Relaxed point defects in Si9N6O4 (P21)

Each is one defect in a periodic cell, named by the atoms that it adds and removes. Nearby atoms may have rearranged, and its site needn't be the most stable one. Unless it was free, the lattice is the bulk crystal's, which may come from another functional.

One N vacancy (N47O32Si72, net moment 1 μB), relaxed in r2SCAN:
151
Lattice="10.9961 0 0.0337 -16.4941 -9.751 -0.0506 0.0412 0 -18.9743" pbc="T T T"
N -4.799 -9.171 -18.745
N -10.274 -9.147 -18.721
N -8.912 -6.708 -18.737
N -3.421 -6.718 -18.658
N -4.772 -4.267 -18.709
N 0.717 -4.279 -18.699
N 2.072 -1.847 -18.685
N 7.58 -1.831 -18.68
Si -8.764 -8.384 -18.371
Si -3.331 -8.397 -18.267
Si 0.579 -5.953 -18.315
Si -4.932 -5.94 -18.323
Si -3.262 -3.505 -18.34
Si 2.228 -3.523 -18.334
Si 0.557 -1.09 -18.34
Si 6.079 -1.071 -18.287
O -8.418 -8.619 -16.804
O 2.579 -3.786 -16.772
O -2.901 -3.719 -16.772
O 0.217 -1.345 -16.765
O -14.26 -8.657 -16.69
O 0.281 -6.202 -16.737
O -5.277 -6.14 -16.747
O 5.782 -1.298 -16.704
Si -8.675 -8.364 -15.222
Si 0.629 -5.955 -15.168
Si -4.878 -5.856 -15.192
Si -3.2 -3.452 -15.198
Si 2.283 -3.524 -15.199
Si 0.629 -1.113 -15.201
Si -3.456 -8.334 -15.06
Si 6.139 -1.038 -15.136
N -3.356 -6.607 -14.866
N -10.21 -9.111 -14.819
N -8.839 -6.693 -14.845
N 0.778 -4.279 -14.809
N -4.724 -4.183 -14.842
N 2.151 -1.853 -14.839
N 7.668 -1.773 -14.787
N -7.319 -9.106 -14.4
N -13.086 -9.107 -14.306
N -1.972 -4.231 -14.275
N 3.532 -4.242 -14.274
N -0.622 -6.691 -14.226
N -6.086 -6.628 -14.222
N -0.587 -1.85 -14.208
N 4.884 -1.776 -14.194
Si -5.775 -8.323 -13.987
Si -11.524 -8.38 -13.934
Si -7.62 -5.909 -13.902
Si -2.132 -5.899 -13.899
Si -0.454 -3.528 -13.869
Si 5.023 -3.469 -13.868
Si 3.339 -1.046 -13.883
Si 8.931 -1.009 -13.872
O -11.217 -8.707 -12.367
O -5.522 -8.721 -12.411
O -2.514 -6.071 -12.331
O -8.019 -6.044 -12.339
O -5.656 -3.797 -12.34
O -0.135 -3.848 -12.305
O 2.955 -1.226 -12.316
O 8.53 -1.094 -12.3
Si -5.919 -8.198 -10.876
Si -11.479 -8.174 -10.826
Si -7.663 -6.58 -10.826
Si -2.185 -6.543 -10.79
Si -0.471 -3.295 -10.783
Si 5.023 -3.297 -10.764
Si -2.178 -1.654 -10.808
Si 3.302 -1.68 -10.772
Si -9.575 -7.369 -9.711
Si -4.079 -7.363 -9.686
Si -4.078 -2.481 -9.687
Si 1.416 -2.493 -9.648
Si -6.835 -4.942 -9.351
Si -1.334 -4.918 -9.324
Si 4.159 -0.046 -9.313
Si 9.68 -0.035 -9.312
Si -14.231 -8.991 -8.251
Si -8.727 -8.994 -8.244
Si 0.548 -5.751 -8.198
Si -4.947 -5.74 -8.225
Si -3.235 -4.115 -8.22
Si 2.265 -4.13 -8.191
Si 0.553 -0.863 -8.197
Si 6.047 -0.861 -8.187
O -13.916 -8.498 -6.713
O -8.439 -8.52 -6.694
O -5.257 -6.253 -6.685
O 0.218 -6.265 -6.659
O -2.924 -3.645 -6.673
O 2.582 -3.639 -6.651
O 0.234 -1.382 -6.659
O 5.722 -1.356 -6.642
Si -8.803 -8.371 -5.121
Si -3.297 -8.367 -5.108
Si -4.956 -5.95 -5.113
Si 0.533 -5.957 -5.089
Si -3.301 -3.497 -5.104
Si 2.2 -3.496 -5.081
Si 0.541 -1.079 -5.088
Si 6.031 -1.072 -5.068
N -10.315 -9.139 -4.751
N -4.815 -9.141 -4.774
N -4.82 -4.263 -4.764
N 0.679 -4.267 -4.752
N -8.954 -6.699 -4.731
N -3.455 -6.699 -4.702
N 2.041 -1.829 -4.671
N 7.538 -1.825 -4.684
N -13.067 -9.14 -4.208
N -7.565 -9.143 -4.196
N -6.205 -6.703 -4.198
N -2.075 -4.268 -4.158
N -0.707 -1.831 -4.165
N -0.705 -6.702 -4.142
N 3.429 -4.265 -4.141
N 4.788 -1.826 -4.141
Si -11.563 -8.383 -3.814
Si -6.055 -8.381 -3.837
Si -7.709 -5.943 -3.816
Si -2.218 -5.944 -3.773
Si -0.559 -3.511 -3.805
Si 4.942 -3.504 -3.782
Si 3.284 -1.058 -3.759
Si 8.781 -1.067 -3.769
O -5.723 -8.615 -2.264
O -11.29 -8.642 -2.228
O -8.023 -6.203 -2.245
O -2.549 -6.206 -2.202
O -0.221 -3.767 -2.235
O -5.71 -3.736 -2.242
O 2.976 -1.258 -2.176
O 8.446 -1.317 -2.201
Si -6.061 -8.387 -0.691
Si -7.704 -5.95 -0.676
Si -0.563 -3.526 -0.663
Si -11.576 -8.391 -0.644
Si -2.224 -5.963 -0.628
Si 4.946 -3.504 -0.634
Si 3.283 -1.064 -0.592
Si 8.777 -1.074 -0.633
N -7.573 -9.146 -0.33
N -6.198 -6.713 -0.289
N -0.713 -6.713 -0.252
N -2.072 -4.281 -0.289
N 3.433 -4.271 -0.288
N -0.716 -1.848 -0.298
N -13.07 -9.151 -0.192
N 4.789 -1.834 -0.229
